Relaxed structures: Pnma SrSnO3(010) on I4/mmm Ba3In2O6(001)

1 cell of SrSnO3(010) on 2 of Ba3In2O6(001), with [100] along [1-10]; the film is strained by +3.7% and +3.7% in the plane and −2.1% along its normal. The learned potential PET-MAD placed the film on the substrate, for up to three pairs of terminations. DFT then relaxed up to 6 Å on each side of the interface, with the rest of the substrate held and the rest of the film rigid, and the same atoms of each slab alone.

The interface (18 Ba, 12 In, 66 O, 10 Sn and 10 Sr atoms), relaxed in r2SCAN+rVV10:
116
Lattice="4.1927 4.1927 0 -4.1927 4.1927 0 0 0 64" pbc="T T F"
O -2.101 2.101 7.105
O 2.092 2.101 7.105
Ba 0.002 4.19 7.427
Ba 0.002 8.383 7.427
In -2.096 2.098 9.165
In 2.096 2.098 9.165
O -0.001 2.096 9.562
O -2.097 4.193 9.565
O 2.096 4.193 9.565
O -0.001 6.288 9.562
Ba -0.001 4.191 11.373
Ba 4.192 4.191 11.373
O 0 2.096 13.187
O -2.096 4.193 13.187
O 2.096 4.193 13.187
O 0 6.289 13.187
In -2.096 2.096 13.581
In 2.096 2.096 13.581
Ba 0 0 15.325
Ba 0 4.193 15.325
O -2.096 2.096 15.663
O 2.096 2.096 15.663
O 0 0 17.871
O 0 4.193 17.871
Ba -2.096 2.096 18.209
Ba 2.096 2.096 18.209
In 0 0 19.953
In 0 4.193 19.953
O 0 2.096 20.347
O -2.096 4.193 20.347
O 2.096 4.193 20.347
O 0 6.289 20.347
Ba -2.096 2.096 22.153
Ba 2.096 2.096 22.153
O 0 2.096 23.959
O -2.096 4.193 23.959
O 2.096 4.193 23.959
O 0 6.289 23.959
In 0 0 24.354
In 0 4.193 24.354
Ba -2.096 2.096 26.098
Ba 2.096 2.096 26.098
O 0 0 26.436
O 0 4.193 26.436
O -2.096 2.096 28.644
O 2.096 2.096 28.644
Ba 0 0 28.981
Ba 0 4.193 28.981
In -2.096 2.096 30.726
In 2.096 2.096 30.726
O 0 2.096 31.12
O -2.096 4.193 31.12
O 2.096 4.193 31.12
O 0 6.289 31.12
Ba -0.009 0.008 32.929
Ba 0.007 4.186 32.928
O -2.095 4.194 34.624
O -0.004 6.294 34.628
O -0.004 2.094 34.837
O 2.09 4.194 34.84
In -2.079 6.27 35.07
In 2.073 6.311 35.07
Ba -0.016 0.026 37.032
Ba 0.019 4.181 37.032
O -1.928 6.086 37.13
O 1.895 6.473 37.13
O -0.015 2.176 38.898
O 2.168 4.186 38.887
Sn 2.07 2.085 39.134
Sn 2.077 6.27 39.134
O -2.205 4.186 39.386
O -0.015 6.188 39.379
O -1.742 1.846 41.103
O 1.852 2.472 41.103
Sr -0.111 4.115 41.086
Sr -0.088 8.281 41.084
O -2.308 4.197 42.765
O -0.005 6.085 42.776
Sn 2.093 2.1 43.068
Sn 2.09 6.294 43.068
O -0.008 2.307 43.352
O 2.297 4.193 43.363
Sr 0.089 0.129 45.036
Sr 0.115 4.283 45.035
O -1.878 5.9 45.035
O 1.714 6.539 45.035
O -0.011 2.326 46.731
O 2.318 4.19 46.72
Sn 2.086 2.095 47.012
Sn 2.085 6.288 47.012
O -2.334 4.194 47.306
O -0.009 6.055 47.292
O -1.735 1.845 48.988
O 1.858 2.484 48.989
Sr -0.14 4.096 48.99
Sr -0.112 8.254 48.989
O -2.332 4.194 50.673
O -0.01 6.057 50.685
Sn 2.086 2.095 50.965
Sn 2.085 6.288 50.965
O -0.011 2.324 51.246
O 2.315 4.19 51.258
Sr 0.098 0.141 52.897
Sr 0.129 4.301 52.896
O -1.879 5.881 52.94
O 1.689 6.528 52.94
O -0.017 2.358 54.6
O 2.349 4.184 54.597
Sn -2.114 6.259 54.921
Sn 2.057 6.28 54.923
O -2.406 4.185 55.182
O -0.019 5.988 55.172
Sr -0.087 3.919 56.644
Sr 3.91 4.111 56.647
O -1.736 1.92 56.881
O 1.914 2.472 56.879

The strained slab of Pnma SrSnO3(010) alone (30 O, 10 Sn and 10 Sr atoms), relaxed in r2SCAN+rVV10:
50
Lattice="4.1927 4.1927 0 -4.1927 4.1927 0 0 0 32" pbc="T T F"
O -0.021 2.114 7.085
O 2.107 4.182 7.059
Sn 2.042 2.106 7.213
Sn 2.093 6.243 7.212
O -2.143 4.184 7.402
O -0.019 6.251 7.397
Sr -0.062 4.134 9.07
Sr 4.118 4.139 9.066
O -1.809 1.858 9.165
O 1.873 2.422 9.164
O -2.328 4.2 10.825
O -0.005 6.066 10.842
Sn -2.108 2.117 11.135
Sn -2.087 6.29 11.135
O -0.01 2.314 11.395
O 2.301 4.196 11.411
Sr 0.09 0.134 13.1
Sr 0.116 4.288 13.099
O -1.877 5.904 13.099
O 1.715 6.543 13.099
O -0.011 2.331 14.795
O 2.319 4.194 14.784
Sn 2.087 2.1 15.076
Sn 2.086 6.293 15.076
O -2.333 4.198 15.37
O -0.008 6.06 15.356
O -1.734 1.85 17.052
O 1.859 2.488 17.053
Sr -0.139 4.101 17.055
Sr -0.111 8.258 17.053
O -2.331 4.198 18.737
O -0.009 6.062 18.749
Sn 2.087 2.1 19.03
Sn 2.086 6.292 19.029
O -0.01 2.329 19.31
O 2.316 4.195 19.322
Sr 0.099 0.145 20.962
Sr 0.13 4.305 20.96
O -1.878 5.886 21.004
O 1.69 6.532 21.004
O -0.016 2.363 22.664
O 2.35 4.189 22.661
Sn -2.113 6.263 22.985
Sn 2.058 6.285 22.987
O -2.405 4.19 23.246
O -0.018 5.992 23.236
Sr -0.086 3.924 24.708
Sr 3.911 4.116 24.711
O -1.735 1.924 24.945
O 1.915 2.476 24.944

The interface (18 Ba, 12 In, 66 O, 10 Sn and 10 Sr atoms), relaxed in r2SCAN+rVV10:
116
Lattice="4.1927 4.1927 0 -4.1927 4.1927 0 0 0 64" pbc="T T F"
O -2.101 2.101 6.913
O 2.092 2.101 6.913
Ba 0.002 4.19 7.235
Ba 0.002 8.383 7.235
In -2.096 2.098 8.973
In 2.096 2.098 8.973
O -0.001 2.096 9.37
O -2.097 4.193 9.373
O 2.096 4.193 9.373
O -0.001 6.288 9.37
Ba -0.001 4.191 11.181
Ba 4.192 4.191 11.181
O 0 2.096 12.995
O -2.096 4.193 12.995
O 2.096 4.193 12.995
O 0 6.289 12.995
In -2.096 2.096 13.389
In 2.096 2.096 13.389
Ba 0 0 15.133
Ba 0 4.193 15.133
O -2.096 2.096 15.471
O 2.096 2.096 15.471
O 0 0 17.679
O 0 4.193 17.679
Ba -2.096 2.096 18.017
Ba 2.096 2.096 18.017
In 0 0 19.761
In 0 4.193 19.761
O 0 2.096 20.155
O -2.096 4.193 20.155
O 2.096 4.193 20.155
O 0 6.289 20.155
Ba -2.096 2.096 21.962
Ba 2.096 2.096 21.962
O 0 2.096 23.767
O -2.096 4.193 23.767
O 2.096 4.193 23.767
O 0 6.289 23.767
In 0 0 24.162
In 0 4.193 24.162
Ba -2.096 2.096 25.906
Ba 2.096 2.096 25.906
O 0 0 26.244
O 0 4.193 26.244
O -2.096 2.096 28.452
O 2.096 2.096 28.452
Ba 0 0 28.79
Ba 0 4.193 28.79
In -2.096 2.096 30.534
In 2.096 2.096 30.534
O 0 2.096 30.928
O -2.096 4.193 30.928
O 2.096 4.193 30.928
O 0 6.289 30.928
Ba -0.002 0.003 32.736
Ba 0.003 4.19 32.736
O -2.096 4.194 34.494
O 0.002 6.289 34.497
O 0.001 2.096 34.583
O 2.096 4.194 34.586
In -2.104 2.106 34.936
In -2.086 6.281 34.936
Ba -4.184 4.187 36.67
Ba -0.009 4.197 36.67
O -2.168 2.19 37.01
O -2.009 6.208 37.01
O -0.168 0.309 39.172
O 0.318 4.029 39.172
Sr 1.994 2.133 39.419
Sr 2.13 6.182 39.419
O -2.065 4.088 40.91
O -0.103 6.319 40.911
Sn -4.151 4.213 41.154
Sn 0.022 4.233 41.154
O 0.156 2.124 41.447
O 2.125 4.346 41.45
O -0.349 4.463 43.137
O 0.266 8.029 43.137
Sr -1.947 2.212 43.16
Sr 2.215 2.245 43.157
O 0.259 2.119 44.813
O 2.122 4.448 44.823
Sn -4.165 4.218 45.104
Sn 0.026 4.218 45.104
O -2.068 3.985 45.385
O -0.2 6.316 45.398
O -0.201 0.413 47.081
O 0.399 3.967 47.081
Sr -2.171 6.183 47.082
Sr 1.993 6.218 47.083
O -2.069 3.987 48.778
O -0.198 6.316 48.765
Sn -4.165 4.218 49.058
Sn 0.027 4.217 49.058
O 2.123 4.447 49.338
O 0.257 2.12 49.35
Sr -1.944 2.212 51.035
Sr 2.223 2.252 51.035
O -0.345 4.468 51.035
O 0.256 8.022 51.034
O 0.259 2.119 52.72
O 2.122 4.448 52.731
Sn -4.149 4.214 53.001
Sn 0.024 4.231 53.001
O -2.066 3.963 53.285
O -0.222 6.316 53.305
O -0.183 0.35 54.968
O 0.331 3.983 54.969
Sr 2.047 2.062 55.08
Sr 2.068 6.24 55.074
O -2.077 4.177 56.744
O -0.005 6.304 56.742
Sn -0.017 0.027 56.927
Sn 0.029 4.17 56.928
O 0.052 2.106 57.076
O 2.111 4.233 57.053

The strained slab of Pnma SrSnO3(010) alone (30 O, 10 Sn and 10 Sr atoms), relaxed in r2SCAN+rVV10:
50
Lattice="4.1927 4.1927 0 -4.1927 4.1927 0 0 0 32" pbc="T T F"
O -0.14 0.417 7.061
O 0.418 4.047 7.06
Sr 1.849 2.046 7.294
Sr 2.051 6.039 7.295
O -2.073 3.918 8.763
O -0.27 6.309 8.758
Sn -4.171 4.189 9.014
Sn 0.001 4.211 9.013
O 0.285 2.117 9.345
O 2.121 4.474 9.343
Sr -1.924 2.23 11.038
Sr 2.235 2.266 11.037
O -0.366 4.456 11.002
O 0.259 8.008 11.002
O 0.263 2.122 12.68
O 2.126 4.451 12.691
Sn -4.161 4.22 12.972
Sn 0.03 4.22 12.972
O -2.064 3.987 13.252
O -0.197 6.318 13.266
O -0.197 0.416 14.948
O 0.403 3.97 14.948
Sr -2.167 6.186 14.949
Sr 1.997 6.221 14.95
O -2.065 3.989 16.645
O -0.194 6.318 16.633
Sn -4.161 4.22 16.925
Sn 0.031 4.22 16.925
O 0.261 2.122 17.218
O 2.127 4.449 17.206
Sr -1.94 2.215 18.902
Sr 2.227 2.254 18.903
O -0.341 4.471 18.902
O 0.26 8.024 18.902
O 0.263 2.122 20.587
O 2.126 4.451 20.598
Sn -4.145 4.216 20.868
Sn 0.028 4.233 20.868
O -2.062 3.965 21.153
O -0.218 6.319 21.172
O -0.179 0.352 22.836
O 0.335 3.985 22.836
Sr 2.051 2.065 22.947
Sr 2.072 6.243 22.941
O -2.073 4.179 24.612
O -0.001 6.307 24.61
Sn -0.013 0.029 24.794
Sn 0.033 4.172 24.796
O 0.055 2.108 24.944
O 2.115 4.235 24.921
